Relaxed structures from a DFT study of an adlayer of atomic H on Si-terminated tetragonal WSi2(112)

They can include metastable forms and reference structures, such as a clean host or a free molecule. Learned potentials proposed many of the starting structures, and made any amorphous part.

A slab (H24Si60W24), relaxed in rev-vdW-DF2 with the first 48 atoms held:
108
Lattice="12.8777 0 0 -3.2607 9.6582 0 0 0 22.5" pbc="T T F"
Si 3.079 3.092 6
Si 9.518 3.092 6
Si -0.154 6.311 6
Si 6.285 6.311 6
Si 3.051 9.531 6
Si 9.49 9.531 6
Si 5.51 2.3 6.67
Si 11.949 2.3 6.67
Si 2.276 5.519 6.67
Si 8.715 5.519 6.67
Si -0.957 8.739 6.67
Si 5.482 8.739 6.67
W 1.479 1.485 7.322
W 7.918 1.485 7.322
W 4.685 4.705 7.322
W 11.124 4.705 7.322
W 1.451 7.924 7.322
W 7.89 7.924 7.322
Si 3.887 0.671 7.973
Si 10.326 0.671 7.973
Si 0.654 3.89 7.973
Si 7.093 3.89 7.973
Si 3.86 7.109 7.973
Si 10.299 7.109 7.973
Si 3.085 3.098 8.643
Si 9.524 3.098 8.643
Si -0.148 6.317 8.643
Si 6.29 6.317 8.643
Si 3.057 9.537 8.643
Si 9.496 9.537 8.643
W 5.493 2.283 9.294
W 11.932 2.283 9.294
W 2.26 5.503 9.294
W 8.699 5.503 9.294
W -0.973 8.722 9.294
W 5.465 8.722 9.294
Si 1.462 1.468 9.946
Si 7.901 1.468 9.946
Si 4.668 4.688 9.946
Si 11.107 4.688 9.946
Si 1.435 7.907 9.946
Si 7.874 7.907 9.946
Si 3.893 0.676 10.616
Si 10.332 0.676 10.616
Si 0.66 3.896 10.616
Si 7.099 3.896 10.616
Si 3.866 7.115 10.616
Si 10.304 7.115 10.616
W 3.067 3.069 11.248
W -0.168 6.302 11.259
W 6.28 6.293 11.28
W 3.038 9.522 11.266
W 9.49 9.527 11.274
W 9.507 3.107 11.372
Si 11.947 2.254 11.94
Si 8.679 5.508 11.949
Si 5.462 2.247 11.997
Si 2.195 5.482 11.971
Si -0.998 8.711 11.966
Si 5.448 8.672 11.952
Si 7.883 1.472 12.54
Si 1.506 7.904 12.527
Si 7.905 7.983 12.522
Si 1.563 1.507 12.587
Si 4.677 4.666 12.569
Si 11.156 4.76 12.585
W 3.895 7.079 13.229
W 3.955 0.652 13.318
W 10.33 0.659 13.264
W 0.61 3.897 13.263
W 7.087 3.9 13.286
W 10.279 7.154 13.282
Si 9.524 2.932 13.89
Si 2.776 2.725 14.381
Si 5.863 5.946 14.419
Si 2.676 9.021 14.395
Si -0.669 2.041 14.534
Si 2.68 5.084 14.478
Si 8.452 5.839 14.524
Si -0.568 5.854 14.452
Si -0.745 8.495 14.549
Si 5.291 8.885 14.52
Si 9.06 9.115 14.458
H 7.335 0.332 14.642
H 0.474 0.767 14.736
H 8.065 3.208 14.652
H 0.4 7.208 14.741
Si 5.48 2.243 14.808
H 7.19 6.954 14.754
H 6.301 3.815 14.857
H 10.228 3.822 14.9
H 3.398 6.878 14.886
H 3.637 0.458 15.017
H 9.9 0.599 14.959
H 0.579 3.687 14.986
H 10.134 6.804 14.979
H 6.431 1.599 15.781
H 2.394 2.423 15.813
H 4.68 3.036 15.824
H -0.873 5.676 15.918
H 5.688 5.708 15.902
H 2.514 8.82 15.881
H 8.798 8.926 15.935
H 11.967 2.135 16.015
H 2.47 5.253 15.966
H 8.543 5.516 15.99
H -0.971 8.593 16.035
H 5.391 8.633 16.002

A slab (H24Si60W24), relaxed in rev-vdW-DF2 with the first 48 atoms held:
108
Lattice="12.8777 0 0 -3.2607 9.6582 0 0 0 22.5" pbc="T T F"
Si 3.079 3.092 6
Si 9.518 3.092 6
Si -0.154 6.311 6
Si 6.285 6.311 6
Si 3.051 9.531 6
Si 9.49 9.531 6
Si 5.51 2.3 6.67
Si 11.949 2.3 6.67
Si 2.276 5.519 6.67
Si 8.715 5.519 6.67
Si -0.957 8.739 6.67
Si 5.482 8.739 6.67
W 1.479 1.485 7.322
W 7.918 1.485 7.322
W 4.685 4.705 7.322
W 11.124 4.705 7.322
W 1.451 7.924 7.322
W 7.89 7.924 7.322
Si 3.887 0.671 7.973
Si 10.326 0.671 7.973
Si 0.654 3.89 7.973
Si 7.093 3.89 7.973
Si 3.86 7.109 7.973
Si 10.299 7.109 7.973
Si 3.085 3.098 8.643
Si 9.524 3.098 8.643
Si -0.148 6.317 8.643
Si 6.29 6.317 8.643
Si 3.057 9.537 8.643
Si 9.496 9.537 8.643
W 5.493 2.283 9.294
W 11.932 2.283 9.294
W 2.26 5.503 9.294
W 8.699 5.503 9.294
W -0.973 8.722 9.294
W 5.465 8.722 9.294
Si 1.462 1.468 9.946
Si 7.901 1.468 9.946
Si 4.668 4.688 9.946
Si 11.107 4.688 9.946
Si 1.435 7.907 9.946
Si 7.874 7.907 9.946
Si 3.893 0.676 10.616
Si 10.332 0.676 10.616
Si 0.66 3.896 10.616
Si 7.099 3.896 10.616
Si 3.866 7.115 10.616
Si 10.304 7.115 10.616
W 3.034 9.511 11.244
W 9.494 9.517 11.248
W 3.065 3.102 11.293
W 9.498 3.093 11.257
W 6.276 6.294 11.27
W -0.139 6.313 11.391
Si 5.45 2.258 11.945
Si -1.011 8.725 11.947
Si 11.899 2.244 11.956
Si 2.277 5.505 11.959
Si 8.661 5.463 11.955
Si 5.441 8.681 12.004
Si 7.962 1.44 12.531
Si 1.469 1.525 12.486
Si 4.771 4.683 12.544
Si 11.048 4.721 12.536
Si 7.888 7.977 12.51
Si 1.518 7.999 12.628
W 10.34 0.668 13.176
W 3.808 0.714 13.275
W 7.136 3.832 13.26
W 0.611 3.893 13.312
W 3.926 7.109 13.327
W 10.268 7.123 13.279
Si -0.333 6.341 13.901
H 4.228 2.048 14.42
Si 2.533 2.695 14.445
Si 5.907 5.845 14.42
Si 6.076 1.835 14.524
Si 11.613 2.407 14.53
Si 9.112 2.609 14.451
Si 2.575 5.302 14.544
Si 8.524 5.648 14.531
Si 2.825 9.135 14.474
Si 8.948 9.11 14.478
Si -1.328 9.04 14.554
H 10.426 3.657 14.71
H -0.103 4.869 14.672
H 7.287 6.762 14.684
H 0.67 0.491 14.777
H 3.598 4.019 14.82
Si 5.625 8.888 14.779
H 3.892 0.039 14.882
H 0.552 3.132 14.875
H 6.688 3.743 14.933
H 0.558 7.05 14.905
H 10.259 6.645 14.959
H 3.681 6.927 15.039
H 7.984 0.018 15.714
H 6.293 8.057 15.849
H 2.4 2.425 15.921
H 8.942 2.397 15.938
H 5.718 5.595 15.894
H 2.403 8.87 15.9
H 5.789 1.998 16
H 11.762 2.273 16.025
H 2.189 5.396 15.995
H 8.614 5.428 16.017
H -1.192 8.814 16.033
H 8.802 8.847 15.957

A slab (H24Si60W24), relaxed in rev-vdW-DF2 with the first 48 atoms held:
108
Lattice="12.8777 0 0 -3.2607 9.6582 0 0 0 22.5" pbc="T T F"
Si 3.079 3.092 6
Si 9.518 3.092 6
Si -0.154 6.311 6
Si 6.285 6.311 6
Si 3.051 9.531 6
Si 9.49 9.531 6
Si 5.51 2.3 6.67
Si 11.949 2.3 6.67
Si 2.276 5.519 6.67
Si 8.715 5.519 6.67
Si -0.957 8.739 6.67
Si 5.482 8.739 6.67
W 1.479 1.485 7.322
W 7.918 1.485 7.322
W 4.685 4.705 7.322
W 11.124 4.705 7.322
W 1.451 7.924 7.322
W 7.89 7.924 7.322
Si 3.887 0.671 7.973
Si 10.326 0.671 7.973
Si 0.654 3.89 7.973
Si 7.093 3.89 7.973
Si 3.86 7.109 7.973
Si 10.299 7.109 7.973
Si 3.085 3.098 8.643
Si 9.524 3.098 8.643
Si -0.148 6.317 8.643
Si 6.29 6.317 8.643
Si 3.057 9.537 8.643
Si 9.496 9.537 8.643
W 5.493 2.283 9.294
W 11.932 2.283 9.294
W 2.26 5.503 9.294
W 8.699 5.503 9.294
W -0.973 8.722 9.294
W 5.465 8.722 9.294
Si 1.462 1.468 9.946
Si 7.901 1.468 9.946
Si 4.668 4.688 9.946
Si 11.107 4.688 9.946
Si 1.435 7.907 9.946
Si 7.874 7.907 9.946
Si 3.893 0.676 10.616
Si 10.332 0.676 10.616
Si 0.66 3.896 10.616
Si 7.099 3.896 10.616
Si 3.866 7.115 10.616
Si 10.304 7.115 10.616
W 3.027 9.517 11.25
W 9.49 9.516 11.239
W 3.07 3.097 11.269
W 9.506 3.087 11.254
W 6.277 6.294 11.27
W -0.122 6.338 11.407
Si -1.027 8.733 11.937
Si 5.428 2.243 12.013
Si 11.909 2.24 11.953
Si 2.289 5.478 11.958
Si 8.664 5.452 11.964
Si 5.444 8.695 11.958
Si 1.462 1.539 12.486
Si 7.955 1.455 12.536
Si 4.784 4.681 12.541
Si 11.064 4.718 12.536
Si 7.901 7.963 12.494
Si 1.607 7.949 12.625
W 10.345 0.657 13.179
W 3.715 0.741 13.31
W 7.139 3.829 13.265
W 0.625 3.887 13.305
W 3.966 7.127 13.345
W 10.264 7.114 13.287
Si -0.335 6.299 13.926
H 0.961 8.793 13.969
Si 5.934 5.804 14.44
Si 5.824 1.786 14.512
Si 11.613 2.426 14.524
Si 9.092 2.591 14.453
Si 2.657 2.685 14.5
Si 2.586 5.296 14.521
Si 8.535 5.631 14.543
Si 8.938 9.089 14.49
Si -1.394 9.072 14.565
H 10.411 3.644 14.724
H 3.674 4.026 14.739
H -0.056 4.803 14.714
H 7.29 6.756 14.732
Si 5.753 8.767 14.691
H 0.607 0.495 14.84
H 0.681 2.951 14.78
Si 3.292 9.174 14.767
H 6.726 3.604 14.934
H 3.972 0.68 15.019
H 10.313 6.625 14.963
H 3.649 6.86 15.037
H 0.513 6.986 14.977
H 4.683 9.642 15.593
H 8.921 2.356 15.937
H 5.719 5.57 15.914
H 5.572 2.103 15.97
H 11.781 2.288 16.016
H 2.471 2.587 15.997
H 2.231 5.371 15.981
H 8.639 5.407 16.027
H 6.197 8.134 15.985
H -1.199 8.814 16.033
H 8.747 8.798 15.959
H 2.603 8.849 16.071

A slab (H29Si60W24), relaxed in rev-vdW-DF2 with the first 48 atoms held:
113
Lattice="12.8777 0 0 -3.2607 9.6582 0 0 0 22.5" pbc="T T F"
Si 3.079 3.092 6
Si 9.518 3.092 6
Si -0.154 6.311 6
Si 6.285 6.311 6
Si 3.051 9.531 6
Si 9.49 9.531 6
Si 5.51 2.3 6.67
Si 11.949 2.3 6.67
Si 2.276 5.519 6.67
Si 8.715 5.519 6.67
Si -0.957 8.739 6.67
Si 5.482 8.739 6.67
W 1.479 1.485 7.322
W 7.918 1.485 7.322
W 4.685 4.705 7.322
W 11.124 4.705 7.322
W 1.451 7.924 7.322
W 7.89 7.924 7.322
Si 3.887 0.671 7.973
Si 10.326 0.671 7.973
Si 0.654 3.89 7.973
Si 7.093 3.89 7.973
Si 3.86 7.109 7.973
Si 10.299 7.109 7.973
Si 3.085 3.098 8.643
Si 9.524 3.098 8.643
Si -0.148 6.317 8.643
Si 6.29 6.317 8.643
Si 3.057 9.537 8.643
Si 9.496 9.537 8.643
W 5.493 2.283 9.294
W 11.932 2.283 9.294
W 2.26 5.503 9.294
W 8.699 5.503 9.294
W -0.973 8.722 9.294
W 5.465 8.722 9.294
Si 1.462 1.468 9.946
Si 7.901 1.468 9.946
Si 4.668 4.688 9.946
Si 11.107 4.688 9.946
Si 1.435 7.907 9.946
Si 7.874 7.907 9.946
Si 3.893 0.676 10.616
Si 10.332 0.676 10.616
Si 0.66 3.896 10.616
Si 7.099 3.896 10.616
Si 3.866 7.115 10.616
Si 10.304 7.115 10.616
W 3.07 3.073 11.27
W -0.174 6.305 11.267
W 6.289 6.288 11.328
W 3.032 9.52 11.259
W 9.479 9.516 11.29
W 9.501 3.102 11.39
Si 11.949 2.249 11.91
Si 2.224 5.457 11.934
Si 5.415 8.682 11.93
Si 5.46 2.269 11.988
Si 8.694 5.536 11.999
Si -0.983 8.708 12.009
Si 1.55 1.486 12.547
Si 7.847 1.458 12.514
Si 7.929 7.928 12.529
Si 1.439 7.963 12.537
Si 4.672 4.695 12.596
Si 11.173 4.763 12.551
W 0.636 3.855 13.217
W 3.788 7.088 13.193
W 10.287 0.641 13.276
W 3.912 0.679 13.269
W 10.354 7.169 13.328
W 7.175 3.93 13.413
Si 9.567 3.004 13.853
Si 2.659 2.793 14.337
Si 5.816 6.076 14.279
Si 2.708 9.114 14.33
H 7.212 0.448 14.421
H 3.718 3.93 14.417
Si -0.53 5.84 14.376
Si 9.091 9.099 14.395
Si -0.669 2.077 14.493
Si 2.074 5.613 14.497
H 6.652 7.447 14.538
Si 5.381 8.654 14.48
H 0.388 0.845 14.619
H 9.485 1.459 14.643
H 4.678 1.733 14.581
H 8.041 2.892 14.576
H 0.864 6.753 14.657
Si -0.93 8.745 14.844
H 3.577 0.254 14.947
H 10.453 3.637 14.884
H 0.387 3.675 14.932
Si 8.783 5.727 14.857
H 3.581 6.774 14.896
H 7.3 9.638 14.854
H 10.185 6.888 15.049
H 6.985 4.38 15.079
Si 5.845 2.726 15.162
H 7.928 6.59 15.732
H 2.456 2.458 15.795
H -0.742 5.593 15.848
H 5.6 5.843 15.751
H 2.475 8.899 15.807
H -1.695 9.591 15.83
H 9.457 4.924 15.934
H -0.126 7.968 15.853
H 8.925 8.958 15.89
H 6.581 1.757 16.039
H 11.911 2.117 15.967
H 2.188 5.378 15.98
H 5.286 8.728 15.98
H 4.956 3.462 16.118

A slab (H29Si60W24), relaxed in rev-vdW-DF2 with the first 48 atoms held:
113
Lattice="12.8777 0 0 -3.2607 9.6582 0 0 0 22.5" pbc="T T F"
Si 3.079 3.092 6
Si 9.518 3.092 6
Si -0.154 6.311 6
Si 6.285 6.311 6
Si 3.051 9.531 6
Si 9.49 9.531 6
Si 5.51 2.3 6.67
Si 11.949 2.3 6.67
Si 2.276 5.519 6.67
Si 8.715 5.519 6.67
Si -0.957 8.739 6.67
Si 5.482 8.739 6.67
W 1.479 1.485 7.322
W 7.918 1.485 7.322
W 4.685 4.705 7.322
W 11.124 4.705 7.322
W 1.451 7.924 7.322
W 7.89 7.924 7.322
Si 3.887 0.671 7.973
Si 10.326 0.671 7.973
Si 0.654 3.89 7.973
Si 7.093 3.89 7.973
Si 3.86 7.109 7.973
Si 10.299 7.109 7.973
Si 3.085 3.098 8.643
Si 9.524 3.098 8.643
Si -0.148 6.317 8.643
Si 6.29 6.317 8.643
Si 3.057 9.537 8.643
Si 9.496 9.537 8.643
W 5.493 2.283 9.294
W 11.932 2.283 9.294
W 2.26 5.503 9.294
W 8.699 5.503 9.294
W -0.973 8.722 9.294
W 5.465 8.722 9.294
Si 1.462 1.468 9.946
Si 7.901 1.468 9.946
Si 4.668 4.688 9.946
Si 11.107 4.688 9.946
Si 1.435 7.907 9.946
Si 7.874 7.907 9.946
Si 3.893 0.676 10.616
Si 10.332 0.676 10.616
Si 0.66 3.896 10.616
Si 7.099 3.896 10.616
Si 3.866 7.115 10.616
Si 10.304 7.115 10.616
W 3.071 3.073 11.277
W -0.171 6.309 11.269
W 6.278 6.271 11.275
W 3.042 9.531 11.28
W 9.47 9.517 11.299
W 9.498 3.103 11.384
Si 5.44 2.291 11.949
Si 11.94 2.255 11.92
Si 2.232 5.463 11.938
Si 5.448 8.636 11.938
Si 8.679 5.549 12.001
Si -0.991 8.709 12.019
Si 7.921 1.419 12.444
Si 1.443 7.954 12.525
Si 1.541 1.487 12.552
Si 4.69 4.729 12.613
Si 11.168 4.769 12.557
Si 7.893 7.925 12.579
W 0.64 3.862 13.213
W 3.812 7.09 13.218
W 3.924 0.677 13.276
W 10.265 0.661 13.284
W 10.343 7.173 13.334
W 7.166 3.951 13.419
H 7.313 2.243 13.916
Si 9.491 3.084 13.863
Si 2.67 2.804 14.321
Si 5.896 6.088 14.338
H 6.876 7.309 14.261
H 3.721 3.952 14.401
Si -0.527 5.855 14.376
Si 2.631 9.058 14.379
Si 9.082 9.123 14.408
H 4.757 1.853 14.481
Si -0.707 2.108 14.497
Si 2.083 5.606 14.503
Si 5.206 8.839 14.498
H 0.364 0.877 14.626
H 9.475 1.565 14.638
H 7.242 0.36 14.673
H 0.869 6.755 14.656
H 10.543 3.67 14.773
Si -0.925 8.766 14.832
H 7.241 9.602 14.844
H 0.381 3.663 14.926
Si 8.788 5.715 14.911
H 3.661 6.703 14.91
H 3.547 0.352 14.963
H 10.163 6.908 15.056
Si 5.82 2.869 15.247
H 7.27 3.99 15.184
H 2.478 2.475 15.782
H -0.735 5.601 15.847
H 5.714 5.904 15.823
H 7.957 6.563 15.828
H -0.111 7.997 15.839
H -1.699 9.604 15.819
H 2.436 8.824 15.859
H 8.913 8.988 15.9
H 11.879 2.15 15.972
H 9.534 4.928 15.952
H 2.182 5.379 15.988
H 5.364 8.649 15.983
H 6.513 1.838 16.087
H 4.934 3.611 16.192

A slab (H29Si60W24), relaxed in rev-vdW-DF2 with the first 48 atoms held:
113
Lattice="12.8777 0 0 -3.2607 9.6582 0 0 0 22.5" pbc="T T F"
Si 3.079 3.092 6
Si 9.518 3.092 6
Si -0.154 6.311 6
Si 6.285 6.311 6
Si 3.051 9.531 6
Si 9.49 9.531 6
Si 5.51 2.3 6.67
Si 11.949 2.3 6.67
Si 2.276 5.519 6.67
Si 8.715 5.519 6.67
Si -0.957 8.739 6.67
Si 5.482 8.739 6.67
W 1.479 1.485 7.322
W 7.918 1.485 7.322
W 4.685 4.705 7.322
W 11.124 4.705 7.322
W 1.451 7.924 7.322
W 7.89 7.924 7.322
Si 3.887 0.671 7.973
Si 10.326 0.671 7.973
Si 0.654 3.89 7.973
Si 7.093 3.89 7.973
Si 3.86 7.109 7.973
Si 10.299 7.109 7.973
Si 3.085 3.098 8.643
Si 9.524 3.098 8.643
Si -0.148 6.317 8.643
Si 6.29 6.317 8.643
Si 3.057 9.537 8.643
Si 9.496 9.537 8.643
W 5.493 2.283 9.294
W 11.932 2.283 9.294
W 2.26 5.503 9.294
W 8.699 5.503 9.294
W -0.973 8.722 9.294
W 5.465 8.722 9.294
Si 1.462 1.468 9.946
Si 7.901 1.468 9.946
Si 4.668 4.688 9.946
Si 11.107 4.688 9.946
Si 1.435 7.907 9.946
Si 7.874 7.907 9.946
Si 3.893 0.676 10.616
Si 10.332 0.676 10.616
Si 0.66 3.896 10.616
Si 7.099 3.896 10.616
Si 3.866 7.115 10.616
Si 10.304 7.115 10.616
W 3.026 9.517 11.243
W 3.075 3.074 11.3
W -0.162 6.317 11.324
W 6.298 6.282 11.299
W 9.474 9.502 11.255
W 9.488 3.13 11.372
Si 2.256 5.479 11.917
Si 5.42 8.675 11.908
Si 5.473 2.249 12.02
Si 11.964 2.209 12.01
Si 8.67 5.535 12.003
Si -1.007 8.762 12.001
Si 7.844 1.408 12.525
Si 4.727 4.695 12.522
Si 1.444 1.478 12.624
Si 11.1 4.761 12.554
Si 7.956 7.94 12.556
Si 1.477 7.978 12.581
W 10.263 0.611 13.155
W 0.654 3.922 13.228
W 3.869 7.068 13.2
W 3.902 0.722 13.289
W 10.365 7.16 13.332
W 7.137 3.919 13.389
Si 9.492 2.818 13.815
Si -0.226 6.186 13.838
H 11.56 1.121 14.231
H 0.585 0.725 14.282
Si 2.703 2.73 14.3
H 7.18 0.468 14.402
Si 5.838 5.973 14.352
Si 2.849 9.004 14.392
Si 9.131 9.245 14.357
Si 2.421 5.388 14.49
H 0.88 7.026 14.508
Si 5.654 8.543 14.477
H 3.523 4.169 14.63
H 6.774 7.328 14.605
H 4.981 0.721 14.685
H 9.602 1.131 14.722
H 8.11 3.038 14.668
Si 8.774 5.715 14.828
H 3.148 0.342 14.878
Si 5.575 2.487 14.867
H 10.414 3.508 14.895
H 0.934 3.641 14.947
H 3.583 6.863 14.905
Si -1.065 8.632 15.029
H 6.674 4.068 15.053
H 10.219 6.814 15.058
Si -0.795 3.517 15.203
H 6.4 1.694 15.845
H 2.472 2.546 15.786
H 9.433 4.81 15.826
H 5.6 5.805 15.832
H 7.996 6.532 15.815
H 2.509 8.806 15.848
H 8.798 9.031 15.809
H 4.708 3.212 15.857
H 12.074 2.252 16.012
H 2.172 5.467 15.973
H -0.107 7.972 15.978
H 5.435 8.646 15.966
H -1.855 9.44 16.026
H -1.046 4.624 16.187

A slab (H29Si60W24), relaxed in rev-vdW-DF2 with the first 48 atoms held:
113
Lattice="12.8777 0 0 -3.2607 9.6582 0 0 0 22.5" pbc="T T F"
Si 3.079 3.092 6
Si 9.518 3.092 6
Si -0.154 6.311 6
Si 6.285 6.311 6
Si 3.051 9.531 6
Si 9.49 9.531 6
Si 5.51 2.3 6.67
Si 11.949 2.3 6.67
Si 2.276 5.519 6.67
Si 8.715 5.519 6.67
Si -0.957 8.739 6.67
Si 5.482 8.739 6.67
W 1.479 1.485 7.322
W 7.918 1.485 7.322
W 4.685 4.705 7.322
W 11.124 4.705 7.322
W 1.451 7.924 7.322
W 7.89 7.924 7.322
Si 3.887 0.671 7.973
Si 10.326 0.671 7.973
Si 0.654 3.89 7.973
Si 7.093 3.89 7.973
Si 3.86 7.109 7.973
Si 10.299 7.109 7.973
Si 3.085 3.098 8.643
Si 9.524 3.098 8.643
Si -0.148 6.317 8.643
Si 6.29 6.317 8.643
Si 3.057 9.537 8.643
Si 9.496 9.537 8.643
W 5.493 2.283 9.294
W 11.932 2.283 9.294
W 2.26 5.503 9.294
W 8.699 5.503 9.294
W -0.973 8.722 9.294
W 5.465 8.722 9.294
Si 1.462 1.468 9.946
Si 7.901 1.468 9.946
Si 4.668 4.688 9.946
Si 11.107 4.688 9.946
Si 1.435 7.907 9.946
Si 7.874 7.907 9.946
Si 3.893 0.676 10.616
Si 10.332 0.676 10.616
Si 0.66 3.896 10.616
Si 7.099 3.896 10.616
Si 3.866 7.115 10.616
Si 10.304 7.115 10.616
W 3.083 3.068 11.289
W 9.486 3.088 11.345
W -0.186 6.338 11.304
W 6.292 6.281 11.304
W 3.05 9.52 11.286
W 9.463 9.514 11.251
Si 5.432 2.261 11.947
Si 2.236 5.474 11.933
Si 5.476 8.625 11.942
Si 11.968 2.254 11.987
Si 8.669 5.553 11.956
Si -1.017 8.765 12.001
Si 7.948 1.413 12.455
Si 4.721 4.705 12.545
Si 1.441 7.942 12.53
Si 1.437 1.495 12.575
Si 11.154 4.677 12.617
Si 7.946 7.978 12.596
W 0.677 3.944 13.177
W 3.903 0.679 13.285
W 10.242 0.683 13.256
W 7.103 3.896 13.342
W 3.845 7.09 13.272
W 10.35 7.16 13.328
H 11.596 1.798 13.606
Si 9.548 3.19 13.829
Si -0.219 6.171 13.844
H 7.279 2.197 13.857
Si 2.509 2.657 14.348
H 0.24 0.79 14.432
Si 2.623 9.087 14.375
H 4.64 1.852 14.533
Si 2.49 5.184 14.498
Si 6.167 5.961 14.457
H 7.016 7.234 14.531
Si 5.212 8.995 14.508
H 3.625 3.984 14.602
Si 9.114 5.363 14.605
H 0.786 7.049 14.57
Si 9.149 9.122 14.553
H 7.231 0.409 14.716
H 9.703 1.757 14.685
H 10.783 0.152 14.837
H 4.682 6.704 14.766
H 2.964 7.094 14.768
Si -0.997 8.728 14.923
H 3.541 0.211 14.958
H 10.334 6.759 15.036
H 7.362 3.82 15.085
Si 5.801 2.823 15.196
Si -0.316 3.669 15.588
H 2.446 2.423 15.833
H -1.777 9.654 15.819
H 11.889 2.353 15.893
H 5.927 5.732 15.938
H 2.426 8.905 15.863
H 6.494 1.796 16.041
H -1.38 4.684 15.974
H 2.38 5.333 15.99
H -0.249 7.995 15.999
H 5.354 8.698 15.978
H 8.889 8.825 16.009
H 8.806 5.388 16.076
H 4.95 3.574 16.17
H 0.691 3.836 16.689
